Relaxed surfaces of FeIr4 (I4/m)

Miller indices refer to the conventional cell with roughly a = 6.0 Å, c = 3.9 Å. A slab's termination, or an adsorbate's site, needn't be the most stable one. Unless it was free, the lattice is the bulk crystal's, which may come from another functional.

A (121) slab (10 Fe and 40 Ir atoms), relaxed in r2SCAN:
50
Lattice="7.1453 0 0 -3.0887 8.8172 0 0 0 23.1403" pbc="T T F"
Ir 5.639 0.313 7.222
Ir 1.021 1.163 7.243
Ir 3.576 2.03 7.24
Ir 6.093 2.969 7.227
Fe 1.51 3.835 7.162
Ir 4.094 4.722 7.222
Ir -0.524 5.571 7.243
Ir 2.032 6.439 7.24
Ir 4.549 7.377 7.227
Fe -0.034 8.243 7.162
Ir 2.544 0.858 9.377
Ir 5.108 1.767 9.378
Ir 0.493 2.637 9.368
Ir 3.023 3.543 9.355
Fe 5.599 4.395 9.353
Ir 0.999 5.266 9.377
Ir 3.564 6.175 9.378
Ir -1.051 7.046 9.368
Ir 1.479 7.952 9.355
Fe 4.055 8.803 9.353
Fe 4.064 0.585 11.57
Ir 6.609 1.462 11.582
Ir 2.018 2.368 11.565
Ir 4.565 3.211 11.575
Ir -0.026 4.117 11.559
Fe 2.52 4.994 11.57
Ir 5.065 5.871 11.582
Ir 0.474 6.777 11.565
Ir 3.021 7.619 11.575
Ir -1.57 8.526 11.559
Ir 5.584 0.313 13.763
Fe 0.985 1.184 13.787
Ir 3.56 2.036 13.785
Ir 6.09 2.942 13.773
Ir 1.476 3.812 13.762
Ir 4.04 4.721 13.763
Fe -0.56 5.593 13.787
Ir 2.016 6.444 13.785
Ir 4.546 7.35 13.773
Ir -0.069 8.221 13.762
Ir 7.107 0.008 15.897
Ir 2.489 0.857 15.919
Ir 0.491 2.611 15.913
Ir 3.008 3.549 15.9
Ir 5.563 4.416 15.897
Ir 0.945 5.266 15.919
Ir -1.054 7.019 15.913
Ir 1.463 7.957 15.9
Fe 5.073 1.744 15.978
Fe 3.529 6.153 15.978

A (231) slab (14 Fe and 56 Ir atoms), relaxed in r2SCAN:
70
Lattice="9.3425 0 0 3.9334 9.7107 0 0 0 25.0155" pbc="T T F"
Fe 3.918 9.623 7.339
Ir 6.219 8.304 7.598
Ir 10.936 8.316 7.597
Ir 3.904 7.053 7.845
Ir 8.593 7.063 7.853
Ir 6.271 5.757 8.138
Ir 10.961 5.764 8.143
Ir 3.909 4.47 8.479
Ir 8.56 4.489 8.469
Fe 1.577 3.166 8.673
Fe 6.257 3.16 8.673
Ir 3.905 1.893 9.047
Ir 8.58 1.876 8.988
Ir 1.592 0.58 9.229
Ir 6.225 0.549 9.287
Ir 7.86 8.981 9.485
Ir 12.503 8.957 9.594
Ir 5.468 7.588 9.934
Ir 10.121 7.607 9.944
Fe 3.125 6.288 10.217
Fe 7.801 6.287 10.201
Ir 10.135 4.967 10.523
Ir 5.46 4.967 10.55
Ir 3.11 3.646 10.856
Ir 7.78 3.649 10.853
Ir 10.142 2.347 11.131
Ir 5.482 2.346 11.152
Ir 3.144 1.009 11.426
Ir 7.8 1.016 11.429
Fe 4.727 9.428 11.721
Fe 9.393 9.428 11.723
Ir 7.045 8.121 12.013
Ir 11.699 8.115 12.051
Ir 4.702 6.808 12.356
Ir 9.371 6.809 12.361
Ir 2.365 5.478 12.654
Ir 7.034 5.479 12.659
Ir 4.691 4.166 13.002
Ir 9.379 4.172 12.964
Fe 2.342 2.858 13.292
Fe 7.009 2.858 13.294
Ir 4.658 1.567 13.589
Ir 9.345 1.56 13.586
Ir 2.32 0.23 13.864
Ir 7.002 0.23 13.885
Ir 3.956 8.638 14.163
Ir 8.626 8.64 14.16
Ir 6.276 7.32 14.465
Ir 10.943 7.319 14.493
Fe 3.934 5.999 14.814
Fe 8.611 5.999 14.798
Ir 6.268 4.699 15.082
Ir 10.958 4.68 15.071
Ir 8.575 3.33 15.422
Ir 3.876 3.306 15.531
Ir 1.577 2.027 15.729
Ir 6.21 1.996 15.786
Ir 3.897 0.683 15.969
Ir 8.564 0.7 16.028
Fe 5.479 9.127 16.342
Fe 10.159 9.121 16.343
Ir 3.176 7.798 16.547
Ir 7.827 7.817 16.537
Ir 5.465 6.53 16.877
Ir 10.117 6.523 16.872
Ir 3.142 5.223 17.163
Ir 7.832 5.234 17.17
Ir 5.517 3.982 17.418
Ir 10.142 3.97 17.418
Fe 7.817 2.664 17.677

A (101) slab (8 Fe and 32 Ir atoms), relaxed in r2SCAN with the first 16 atoms held:
40
Lattice="4.6583 0 0 1.5642 9.2106 0 0 0 26.5942" pbc="T T F"
Ir 4.606 0.782 11.039
Ir 5.388 5.387 11.039
Ir 3.053 4.172 11.674
Ir 3.835 8.777 11.674
Ir 0.732 3.014 12.338
Ir 1.514 7.619 12.338
Ir 3.056 1.799 12.973
Ir 3.838 6.404 12.973
Fe 0.714 0.627 13.621
Fe 1.496 5.232 13.621
Ir 3.812 4.061 14.27
Ir 4.595 8.666 14.27
Ir 1.478 2.846 14.905
Ir 2.26 7.451 14.905
Ir 3.815 1.688 15.569
Ir 4.597 6.293 15.569
Fe 3.895 3.211 7.347
Fe 4.677 7.817 7.347
Ir 1.518 2.085 7.955
Ir 2.3 6.69 7.955
Ir 3.807 0.886 8.438
Ir 4.589 5.491 8.438
Ir 2.28 4.325 8.996
Ir 3.062 8.93 8.996
Ir 4.62 3.14 9.761
Ir 5.402 7.745 9.761
Fe 2.295 1.943 10.393
Fe 3.077 6.548 10.393
Ir 1.463 0.488 16.176
Ir 2.245 5.094 16.176
Fe 4.582 3.908 16.818
Fe 5.364 8.513 16.818
Ir 2.275 2.728 17.494
Ir 3.058 7.334 17.494
Ir 4.61 1.544 18.235
Ir 5.392 6.149 18.235
Ir 2.294 0.339 18.678
Ir 3.076 4.944 18.678
Ir 0.707 3.802 19.195
Ir 1.489 8.407 19.195

A (120) slab (16 Fe and 64 Ir atoms), relaxed in r2SCAN:
80
Lattice="3.8312 0 0 0 26.9245 0 0 0 23.7503" pbc="T T F"
Ir 0 2.688 7.267
Fe 0 5.383 7.32
Ir 0 8.163 7.329
Ir 0 10.741 7.304
Ir 0 13.45 7.306
Ir 0 16.15 7.267
Fe 0 18.845 7.32
Ir 0 21.625 7.329
Ir 0 24.203 7.304
Ir 0 26.913 7.306
Ir 1.916 1.338 8.381
Ir 1.916 6.752 8.438
Ir 1.916 14.8 8.381
Ir 1.916 20.214 8.438
Ir 1.916 4.058 8.453
Fe 1.916 9.446 8.464
Ir 1.916 12.131 8.524
Ir 1.916 17.52 8.453
Fe 1.916 22.909 8.464
Ir 1.916 25.593 8.524
Fe 0 0.002 9.873
Ir 0 2.679 9.851
Ir 0 5.403 9.851
Ir 0 8.092 9.907
Ir 0 10.797 9.898
Fe 0 13.464 9.873
Ir 0 16.141 9.851
Ir 0 18.865 9.851
Ir 0 21.555 9.907
Ir 0 24.259 9.898
Ir 1.916 1.368 11.193
Fe 1.916 4.039 11.191
Ir 1.916 6.725 11.221
Ir 1.916 9.409 11.244
Ir 1.916 12.125 11.235
Ir 1.916 14.83 11.193
Fe 1.916 17.501 11.191
Ir 1.916 20.187 11.221
Ir 1.916 22.871 11.244
Ir 1.916 25.587 11.235
Ir 0 0.004 12.515
Ir 0 2.72 12.506
Ir 0 5.404 12.529
Ir 0 13.466 12.515
Ir 0 16.182 12.506
Ir 0 18.866 12.529
Fe 0 8.09 12.56
Ir 0 10.761 12.557
Fe 0 21.552 12.56
Ir 0 24.223 12.557
Ir 1.916 4.036 13.843
Ir 1.916 17.499 13.843
Ir 1.916 1.332 13.852
Ir 1.916 6.726 13.899
Ir 1.916 9.45 13.899
Fe 1.916 12.127 13.877
Ir 1.916 14.794 13.852
Ir 1.916 20.188 13.899
Ir 1.916 22.912 13.899
Fe 1.916 25.589 13.877
Ir 0 -0.002 15.227
Ir 0 13.46 15.227
Fe 0 2.682 15.286
Ir 0 5.377 15.312
Ir 0 8.071 15.298
Fe 0 16.145 15.286
Ir 0 18.839 15.312
Ir 0 21.533 15.298
Ir 0 10.791 15.369
Ir 0 24.253 15.369
Ir 1.916 1.388 16.446
Ir 1.916 3.966 16.421
Fe 1.916 6.746 16.43
Ir 1.916 12.141 16.444
Ir 1.916 14.85 16.446
Ir 1.916 17.428 16.421
Fe 1.916 20.208 16.43
Ir 1.916 25.603 16.444
Ir 1.916 9.441 16.483
Ir 1.916 22.903 16.483
